Relaxed structures: amorphous Ga43Ge30Zn27 oxide

A learned potential made each cell by melting and quenching, and DFT then relaxed it at 0 K.

A cell of the glass, with its volume free (Ga18Ge12O62Zn11), relaxed in r2SCAN+rVV10:
103
Lattice="10.719 0 0 0 10.719 0 0 0 10.719" pbc="T T T"
O 7.958 0.486 0.191
Ge 6.574 10.041 0.164
Zn 2.225 10.053 0.176
O 3.557 6.073 0.345
O 6.653 6.16 0.37
O 8.82 7.68 0.525
O 1.285 1.046 0.635
O 4.91 3.242 0.589
Ge 10.588 7.547 0.551
O 5.086 0.134 0.759
Ga 9.163 2.514 1.194
O 7.695 3.578 1.398
O 0.777 8.83 1.388
O 0.278 6.136 1.503
O 2.653 4.009 1.737
Zn 2.128 5.838 1.695
Ga 1.633 2.441 1.827
O 10.662 3.341 1.781
O 7.177 9.415 1.772
Zn 7.352 7.341 1.914
O 3.16 9.77 1.986
Ge 4.42 0.221 2.462
O 3.427 1.673 2.462
O 9.151 1.191 2.64
Zn 4.326 3.456 2.59
Zn 10.114 4.937 2.738
Ga 7.664 0.089 2.795
O 3.03 7.157 2.755
Ga 1.941 8.662 2.821
O 6.07 1.11 2.937
Ga 7.13 4.587 2.861
O 5.345 5.086 2.994
O 8.331 5.99 3.028
O 5.73 7.692 2.969
O 1.169 1.825 3.618
Ge 4.433 6.589 3.73
Ge 10.425 0.945 3.904
O 10.619 9.966 4.029
O 7.273 3.361 4.248
O 4.333 10.569 4.327
O 10.489 7.375 4.52
Ga 6.362 8.588 4.521
O 7.583 10.04 4.461
Zn 2.857 1.379 4.562
Ga 6.019 1.968 4.598
O 4.347 2.763 4.635
O 9.766 4.575 4.672
O 3.357 5.531 4.706
O 1.983 8.862 4.689
Ga 9.029 6.336 4.89
O 4.719 7.817 5.175
O 7.436 7.318 5.273
O 9.681 1.523 5.421
Ga 8.753 3.207 5.409
Ge 0.293 8.75 5.433
Ga 3.587 9.262 5.453
Ga 3.917 4.198 5.728
O 7.06 1.606 6.048
Ga 8.076 10.717 6.244
O 2.072 0.711 6.258
O 9.728 9.569 6.512
O 5.474 4.622 6.672
O 9.042 6.499 6.836
O 6.664 9.482 6.758
O 2.873 3.372 7.046
Zn 0.081 0.684 7.105
O 4.722 1.376 7.069
Ga 7.563 7.766 7.082
O 1.059 8.34 7.137
O 8.414 3.743 7.152
O 3.799 9.395 7.268
Zn 6.391 2.966 7.392
Ge 2.966 1.561 7.568
Ga 5.307 10.41 7.692
O 0.266 5.048 7.821
O 3.424 6.484 7.796
O 8.745 0.746 7.894
Ge 9.271 5.116 7.889
Ge 4.997 5.781 7.958
O 0.978 2.121 8.191
O 6.396 6.815 8.225
Ga 2.642 8.142 8.196
Ga 1.535 3.928 8.259
Ga 10.325 8.741 8.404
O 8.463 8.288 8.685
O 0.34 10.368 8.956
O 6.227 0.191 9.209
O 3.253 1.05 9.224
Ge 8.007 1.353 9.341
O 6.83 2.679 9.269
O 4.965 4.62 9.263
O 8.479 5.465 9.419
O 0.384 7.538 9.611
Ga 0.437 1.301 9.775
O 2.249 3.817 9.896
Ge 7.655 7.085 9.889
O 3.119 8.708 9.868
Zn 4.86 1.65 10.13
O 9.513 2.214 10.083
O 6.239 8.44 10.225
Zn 6.74 4.269 10.502
Ge 3.714 4.392 10.622
Zn 4.528 7.632 10.704

A cell of the glass, with its volume free (Ga16Ge12O59Zn11), relaxed in r2SCAN+rVV10:
98
Lattice="10.6422 0 0 0 10.6422 0 0 0 10.6422" pbc="T T T"
O 1.843 0.73 0.088
O 5.033 0.771 0.121
O 3.342 3.731 0.057
Ge 6.502 1.695 0.549
Zn 3.189 7.063 0.522
O 3.092 8.963 0.759
O 10.204 9.918 0.816
O 0.508 4.101 1.036
Zn 4.97 4.38 0.98
Ge 4.607 9.817 1.027
O 7.631 0.533 1.14
Ga 9.245 6.737 1.165
Ge 10.384 2.601 1.342
O 5.218 6.344 1.311
O 8.106 5.361 1.361
O 7.99 8.147 1.407
Ge 8.591 9.76 1.436
Ga 2.26 4.235 1.454
O 6.281 3.07 1.66
Ga 1.849 10.608 1.816
O 0.154 7.148 1.929
O 2.596 5.932 2.021
O 3.632 0.345 2.252
O 0.565 1.423 2.342
O 8.984 2.795 2.401
O 5.424 9.217 2.487
Ga 7.657 4.1 2.561
O 3.439 3.416 2.695
Zn 5.662 7.371 2.931
O 8.837 10.093 3.224
Ga 0.542 7.986 3.436
O 1.303 9.683 3.368
Zn 9.5 1.274 3.584
Ga 2.831 5.82 3.816
Ga 4.623 10.526 3.759
O 6.104 0.886 3.877
O 4.631 6.134 4.083
O 7.278 5.004 4.21
Ge 3.231 3.011 4.375
O 9.605 7.74 4.516
O 1.707 7.056 4.555
O 6.875 8.115 4.61
Ge 8.398 9.009 4.557
O 2.15 4.356 4.847
Zn 1.431 0.368 4.932
O 3.086 1.363 4.858
O 8.129 2.36 4.951
O 0.029 1.677 5.117
Zn 8.857 5.915 5.122
Ga 5.669 5.068 5.19
O 4.275 9.449 5.192
O 4.723 3.464 5.332
Zn 2.704 8.436 5.35
Ga 6.947 1.03 5.422
O 9.991 4.464 5.779
Ge 9.553 2.779 5.886
O 8.256 10.222 5.86
O 1.24 9.547 6.171
Ga 6.589 7.704 6.418
Zn 1.145 4.973 6.59
O 5.337 6.365 6.628
O 8.142 6.768 6.728
O 5.808 1.09 6.857
Zn 4.569 10.217 6.938
Ga 4.969 2.704 7.062
O 6.429 3.854 7.263
O 2.956 7.998 7.268
Zn 9.202 0.111 7.524
O 9.208 2.161 7.512
O 3.04 5.184 7.45
O 6.051 9.007 7.58
O 0.113 6.404 7.682
Ge 3.935 6.657 7.754
Ge 1.739 9.586 7.859
O 3.186 10.518 8.213
O 0.365 0.177 8.257
O 1.001 3.699 8.286
O 3.739 2.688 8.369
Ga 8.902 6.355 8.366
Ga 10.044 3.146 8.867
Ge 7.017 3.861 8.904
O 8.692 4.5 8.853
Ga 2.667 4.164 9.011
Ge 6.927 9.044 9.132
O 8.316 10.038 9.097
Ge 0.774 6.921 9.248
O 7.376 7.285 9.221
O 1.165 8.626 9.251
O 4.425 6.915 9.383
Zn 3.356 1.257 9.631
O 7.068 2.26 9.622
O 6.039 4.834 9.925
O 2.014 5.927 9.92
O 9.816 6.793 10.001
Ga 0.194 0.239 10.061
O 9.959 1.996 10.338
Ga 6.019 6.69 10.35
O 5.802 8.912 10.477

A cell of the glass, with its volume free (Ga18Ge12O62Zn11), relaxed in r2SCAN+rVV10:
103
Lattice="10.7849 0 0 0 10.7849 0 0 0 10.7849" pbc="T T T"
O 9.198 8.255 0.402
Zn 5.817 9.082 0.38
O 7.267 10.382 0.41
Ge 8.739 4.198 0.538
Ge 0.922 5.282 0.494
O 3.639 2.139 0.623
O 10.475 4.033 0.565
O 4.369 10.358 0.697
O 9.785 0.284 1.019
Ge 0.741 0.065 1.103
O 2.309 4.355 1.061
O 8.361 5.744 1.293
Ga 6.444 2.519 1.389
O 8.396 2.684 1.404
Zn 2.294 7.849 1.416
Ga 8.618 9.696 1.433
O 0.804 6.594 1.613
Zn 9.754 7.146 1.938
O 1.166 9.423 2.03
O 0.827 1.498 2.167
Zn 2.721 2.062 2.322
Ga 9.693 1.784 2.424
Ge 4.764 10.737 2.407
O 6.34 3.983 2.491
O 5.598 1.464 2.641
O 5.862 9.409 2.61
O 8.679 8.694 3
Zn 7.508 5.625 3.1
O 3.306 8.195 3.062
O 3.237 0.217 3.232
O 8.545 0.623 3.328
O 3.972 5.198 3.581
O 9.517 6.231 3.653
Ga 2.068 9.569 3.733
Ga 4.407 6.942 3.817
O 6.252 7.035 3.789
Ga 7.034 8.694 3.816
O 2.224 2.842 4.021
O 10.239 2.857 3.979
Ga 6.178 3.304 4.203
Zn 10.437 4.801 4.554
O 0.87 0.188 4.693
Ge 0.826 1.974 4.718
O 7.517 4.534 4.743
Ge 3.114 4.244 4.777
O 1.577 5.367 4.814
Zn 10.023 7.649 4.751
O 1.211 8.403 4.943
Ge 8.009 0.629 4.986
O 4.569 3.136 5.054
O 6.794 1.829 5.256
O 7.27 9.777 5.349
O 3.954 7.135 5.699
Ga 2.014 6.934 5.757
O 9.325 0.844 6.133
O 9.636 8.765 6.197
Ga 10.697 10.275 6.229
O 4.444 10.735 6.232
Zn 5.067 1.709 6.331
O 9.614 5.559 6.265
O 0.784 2.389 6.401
Ge 7.802 5.173 6.365
O 7.268 6.976 6.473
O 2.951 4.271 6.622
O 5.784 5.166 6.743
Ge 5.315 6.896 6.916
Ga 7.872 8.708 6.925
O 7.987 3.754 7.385
O 1.265 6.766 7.415
Zn 9.533 2.442 7.466
O 5.7 8.547 7.453
Ga 1.593 3.473 7.661
Ga 4.423 4.302 7.804
Ge 4.514 9.96 7.769
O 0.683 10.763 7.775
O 5.366 2.733 8.01
Ga 10.484 5.721 7.997
O 3.043 8.936 8.174
O 10.729 3.88 8.29
O 4.235 6.25 8.335
O 8.377 9.448 8.52
O 3.379 0.499 8.747
O 8.288 1.6 8.822
O 9.241 6.753 8.834
Ga 7.022 2.974 8.882
O 2.922 3.547 8.988
Ga 2.148 7.348 9.023
Ge 1.851 10.251 8.951
O 5.708 10.56 9.029
Ga 7.56 0.049 9.415
Zn 9.918 8.529 9.355
O 1.113 5.843 9.651
O 1.017 8.766 9.654
O 7.685 4.365 9.97
Ga 4.578 0.933 10.156
Ga 4.743 6.421 10.177
Zn 8.002 6.758 10.297
O 1.524 0.474 10.424
O 6.097 2.054 10.449
O 4.871 4.632 10.508
O 6.214 7.377 10.536
O 3.24 7.356 10.614
Ge 3.414 3.705 10.672

A cell of the glass, with its volume free (Ga18Ge12O62Zn11), relaxed in r2SCAN+rVV10:
103
Lattice="10.9717 0 0 0 10.9717 0 0 0 10.9717" pbc="T T T"
O 10.509 4.122 0.039
Ga 0.157 2.274 0.116
Zn 8.666 3.485 0.09
O 0.705 10.152 0.095
Ga 8.55 0.434 0.341
O 4.38 1.609 0.35
Zn 5.282 10.708 0.307
O 5.103 7.187 0.567
Ge 3.375 6.72 0.913
O 2.433 8.169 1.038
O 2.699 10.871 1.084
O 6.619 2.522 1.538
O 6.956 5.282 1.496
O 7.567 8.178 1.553
O 1.3 4.728 1.675
O 0.188 1.407 1.794
Ge 6.458 6.884 1.83
Ga 10.444 4.789 1.855
Ge 1.01 10.773 1.891
O 9.076 3.52 2.063
O 8.456 0.533 2.167
O 5.595 10.576 2.153
O 10.774 9.579 2.443
Zn 3.716 0.828 2.487
O 3.613 5.944 2.465
O 10.198 6.373 2.676
Ga 7.277 3.91 2.759
Ga 6.709 0.999 2.892
Ga 2.387 4.592 3.057
Ga 9.575 1.84 3.162
O 3.124 2.965 3.249
O 5.733 7.334 3.355
O 1.999 10.941 3.46
Zn 5.42 9.288 3.597
O 5.051 1.366 3.837
O 7.78 2.338 3.945
O 5.699 4.175 3.944
O 10.738 3.079 4.035
Ge 10.036 9.633 4.013
Ge 9.309 6.626 4.137
O 8.025 5.405 4.162
Ga 4.057 6.823 4.191
O 8.839 8.369 4.218
O 3.576 8.596 4.182
Ge 4.506 2.934 4.339
O 9.721 0.297 4.562
O 2.631 5.522 4.701
O 6.561 10.333 4.72
Ga 2.225 9.679 4.788
O 0.411 9.103 5.162
Zn 6.521 5.414 5.262
O 10.164 6.422 5.629
Ge 0.119 2.842 5.723
Zn 7.864 2.7 5.836
O 5.094 6.527 5.762
O 1.358 1.658 5.983
O 4.004 3.115 5.993
Ge 2.019 5.368 6.385
Ge 6.473 10.786 6.371
O 6.39 1.594 6.546
O 0.698 4.295 6.521
Ga 0.04 7.787 6.459
O 2.68 10.105 6.527
Zn 9.615 0.418 6.612
O 9.587 2.41 6.571
O 1.732 7.087 6.767
O 6.649 4.142 7.027
O 8.023 10.48 7.183
Ga 1.606 0.481 7.314
Ga 5.202 2.795 7.304
Ga 4.621 6.247 7.474
O 3.217 5.101 7.646
O 5.437 10.188 7.669
O 10.956 10.861 7.845
O 10.214 8.02 8.138
Ga 3.66 9.736 8.136
O 8.792 5.435 8.241
O 4.117 7.808 8.332
Ge 7.198 4.858 8.589
O 2.89 0.521 8.683
O 5.91 6.039 8.817
Zn 2.153 7.038 8.841
O 0.637 5.806 9.037
Ge 10.008 6.465 9.025
Zn 7.338 10.261 8.958
O 4.804 2.723 9.067
O 1.945 8.974 9.16
Zn 10.775 9.702 9.336
O 6.976 8.493 9.674
Ga 5.321 7.841 9.77
Ga 3.29 1.876 9.859
O 7.185 3.686 9.899
O 1.713 2.717 10.222
O 4.223 9.527 10.206
O 6.859 0.642 10.398
O 2.973 5.886 10.428
O 9.04 9.888 10.36
O 9.497 1.732 10.455
Zn 1.418 4.684 10.477
O 9.433 6.827 10.62
Ga 5.987 2.393 10.72
Ge 2.41 9.518 10.828
Ga 8.371 8.259 10.915

A cell of the glass, with its volume free (Ga16Ge12O58Zn10), relaxed in r2SCAN+rVV10:
96
Lattice="10.5515 0 0 0 10.5515 0 0 0 10.5515" pbc="T T T"
O 9.083 9.887 0.035
O 5.619 0.618 0.117
O 2.867 10.06 0.083
Ge 4.586 1.977 0.262
O 5.655 3.419 0.31
O 3.275 4.624 0.341
Zn 4.586 9.29 0.368
O 8.551 4.665 0.481
Ge 1.985 0.639 1.072
O 9.309 1.957 1.225
Zn 7.736 9.101 1.16
Zn 7.252 5.689 1.428
O 3.333 1.785 1.532
O 1.198 3.712 1.462
Zn 9.821 3.791 1.695
Ga 3.165 7.067 1.699
O 7.101 7.573 2.23
O 4.345 8.571 2.203
Zn 2.976 3.836 2.339
O 4.525 6.012 2.446
O 0.978 0.129 2.455
Ga 9.74 0.834 2.56
O 1.617 6.921 2.559
O 8.457 10.086 2.753
Ge 5.485 7.409 2.98
O 9.829 4.968 3.267
O 6.961 5.086 3.279
O 4.431 3.288 3.463
Ga 0.902 5.716 3.654
O 9.926 2.167 3.966
O 1.791 4.08 4.129
Ga 5.967 3.846 4.221
Ga 8.42 5.709 4.196
Ga 8.723 9.077 4.233
O 9.378 7.375 4.299
Zn 1.335 10.013 4.403
Zn 3.874 1.881 4.563
O 6.875 2.219 4.583
O 2.014 1.304 4.696
Ge 0.947 2.672 4.714
O 5.537 7.6 4.698
O 4.826 0.327 5.136
O 10.085 10.056 5.076
Ga 8.605 2.597 5.293
O 2.565 8.765 5.334
O 0.916 6.491 5.423
O 7.37 9.404 5.519
O 8.368 4.378 5.638
Ga 6.526 0.722 5.82
O 3.632 6.04 5.762
O 5.759 4.539 5.974
O 7.818 6.663 5.971
Ge 2.393 7.145 6.134
Ga 9.806 6.991 6.241
Ge 6.384 7.977 6.207
Ga 3.877 9.724 6.224
O 0.169 2.991 6.282
O 8.268 1.214 6.435
O 3.779 2.735 6.462
Ga 9.312 10.279 6.826
Ga 3.92 4.593 6.859
Ge 7.133 5.165 6.917
O 5.205 8.919 7.117
O 9.948 8.457 7.286
O 3.005 0.222 7.535
O 10.073 5.613 7.485
Ge 0.557 4.187 7.554
O 6.232 6.748 7.637
O 5.769 1.049 7.694
Ge 4.082 1.626 7.773
O 2.214 4.632 7.768
O 2.316 7.639 7.811
O 7.926 9.581 8.147
O 10.277 0.161 8.386
O 4.9 4.56 8.414
O 7.752 4.607 8.426
Zn 1.632 10.387 8.927
Ga 6.809 0.18 9.149
O 0.17 3.483 9.133
Ge 9.471 8.91 9.086
Ga 6.736 7.363 9.3
O 7.978 1.622 9.397
O 3.602 2.211 9.354
Zn 9.368 5.557 9.433
Ge 1.762 7.305 9.459
O 8.593 7.369 9.603
O 0.674 8.661 9.685
Zn 7.557 3.361 9.932
O 0.813 5.932 9.971
Ga 9.648 1.138 10.056
Ge 4.809 4.864 10.082
O 6.314 8.947 10.129
O 0.979 1.236 10.339
Ga 1.509 4.203 10.279
O 3.239 7.366 10.414
O 5.962 6.126 10.506

A cell of the glass, with its volume free (Ga18Ge12O62Zn11), relaxed in r2SCAN+rVV10:
103
Lattice="10.7673 0 0 0 10.7673 0 0 0 10.7673" pbc="T T T"
O 5.301 10.599 0.161
Ga 5.931 5.512 0.33
O 4.35 2.313 0.456
O 10.09 7.27 0.65
Zn 9.27 5.326 0.844
Ge 1.423 10.143 0.762
O 7.478 6.365 0.924
Ga 5.663 1.255 1.384
O 7.449 1.426 1.355
O 2.538 8.979 1.416
Ga 0.404 2.344 1.47
Zn 4.396 9.524 1.466
O 10.581 4.087 1.733
O 4.75 5.198 1.706
Ga 3.892 3.502 1.779
O 1.58 0.85 1.883
O 5.387 7.932 1.955
O 0 9.582 2.019
O 2.129 3.618 2.137
Ge 7.055 7.517 2.203
Ge 9.993 7.905 2.313
O 8.347 8.663 2.393
O 7.924 3.921 2.611
O 4.615 0.443 2.729
O 9.837 1.585 2.73
O 2.059 6.435 2.726
Zn 3.974 6.677 2.667
Ge 8.119 2.166 2.796
Ge 1.003 4.971 2.775
O 5.275 2.98 2.933
O 10.156 6.162 2.916
Zn 6.221 4.557 3.448
Ga 2.72 0.469 3.45
Zn 1.805 8.272 3.49
Ga 10.381 10.716 3.521
O 7.231 6.435 3.608
O 3.308 9.412 3.837
Zn 8.896 5.07 3.944
O 7.135 1.344 4.06
O 10.577 8.342 4.055
Ga 5.187 1.654 4.275
O 3.254 1.966 4.364
O 1.19 0.037 4.485
O 0.874 4.357 4.453
O 4.534 7.21 4.565
O 6.397 8.909 4.741
O 8.918 3.422 4.996
O 3.502 4.716 4.996
Ge 4.633 9.206 4.989
Zn 7.579 10.524 5.136
O 9.503 0.004 5.161
Ga 2.3 3.249 5.22
Ga 6.372 6.963 5.201
O 6.241 5.059 5.432
O 4.879 0.157 5.481
O 1.632 7.331 5.527
Ge 10.648 7.308 5.524
Ga 3.217 6.446 5.711
O 9.621 5.926 5.754
O 0.835 2.346 6.021
O 5.614 2.556 6.02
Ga 10.44 3.833 5.99
Ga 0.323 0.548 6.15
Zn 7.489 3.488 6.207
Ga 4.769 4.244 6.426
O 3.824 8.613 6.474
O 9.999 8.435 6.762
O 7.018 7.473 6.912
O 7.142 0.303 7.008
Ga 5.394 0.965 7.123
O 3.216 3.287 7.144
O 4.223 5.969 7.211
O 0.898 5.003 7.282
O 1.566 10.455 7.469
O 9.414 3.56 7.602
Ge 8.517 8.089 7.624
Ge 3.011 9.463 7.784
O 10.144 0.856 7.911
O 6.597 4.209 7.904
Ge 2.043 4.028 8.245
O 4.192 10.714 8.209
Ga 8.405 0.407 8.283
Zn 9.991 5.433 8.265
Zn 6.727 6.102 8.339
O 5.431 1.917 8.814
O 8.71 6.762 8.763
O 1.071 2.685 8.855
Ga 3.663 6.534 8.914
O 2.802 8.159 8.923
O 8.43 9.384 8.857
Ga 0.865 0.624 9.098
Ge 9.945 2.861 9.244
Ge 6.697 3.041 9.25
O 8.164 2.007 9.265
O 2.732 5.043 9.493
O 5.37 6.499 9.668
Ga 4.169 0.879 9.914
O 9.751 4.459 9.961
O 2.39 0.358 10.189
Zn 9.656 8.578 10.173
O 0.303 9.863 10.161
O 10.482 1.72 10.583
O 6.696 3.914 10.707
